Relaxed structures: P63/mmc Tl(10-10) on P-4m2 Si3Ge(210) [diamond structure (310)]

5 cells of Tl(10-10) on 2 of Si3Ge(210), with [0001] along [001]; the film is strained by −0.7% and −1.1% in the plane and +1.6% along its normal. The learned potential PET-MAD placed the film on the substrate, for up to three pairs of terminations. DFT then relaxed up to 6 Å on each side of the interface, with the rest of the substrate held and the rest of the film rigid, and the same atoms of each slab alone.

The strained slab of P63/mmc Tl(10-10) alone (Tl40), relaxed in r2SCAN+rVV10:
40
Lattice="5.496 0 0 0 17.2986 0 0 0 24" pbc="T T F"
Tl 2.518 1.539 6.942
Tl 2.517 4.998 6.939
Tl 2.515 8.457 6.941
Tl 2.516 11.917 6.949
Tl 2.517 15.378 6.947
Tl 5.267 3.274 7.915
Tl 5.266 6.732 7.916
Tl 5.265 10.19 7.916
Tl 5.266 13.652 7.918
Tl 5.268 17.113 7.916
Tl 2.521 3.37 9.927
Tl 2.52 6.827 9.926
Tl 2.52 10.286 9.929
Tl 2.521 13.749 9.931
Tl 2.522 17.21 9.928
Tl 5.271 1.609 10.968
Tl 5.27 5.067 10.969
Tl 5.27 8.525 10.969
Tl 5.27 11.985 10.967
Tl 5.271 15.448 10.968
Tl 2.528 1.948 12.997
Tl 2.528 5.408 12.997
Tl 2.528 8.867 12.997
Tl 2.528 12.327 12.997
Tl 2.528 15.787 12.997
Tl 5.277 0.228 14.042
Tl 5.277 3.687 14.042
Tl 5.277 7.147 14.042
Tl 5.277 10.607 14.042
Tl 5.277 14.066 14.042
Tl 2.531 0.213 16.069
Tl 2.531 3.672 16.069
Tl 2.531 7.132 16.069
Tl 2.531 10.592 16.069
Tl 2.531 14.052 16.069
Tl 5.277 1.947 17.102
Tl 5.277 5.407 17.102
Tl 5.277 8.866 17.102
Tl 5.277 12.326 17.102
Tl 5.277 15.786 17.102
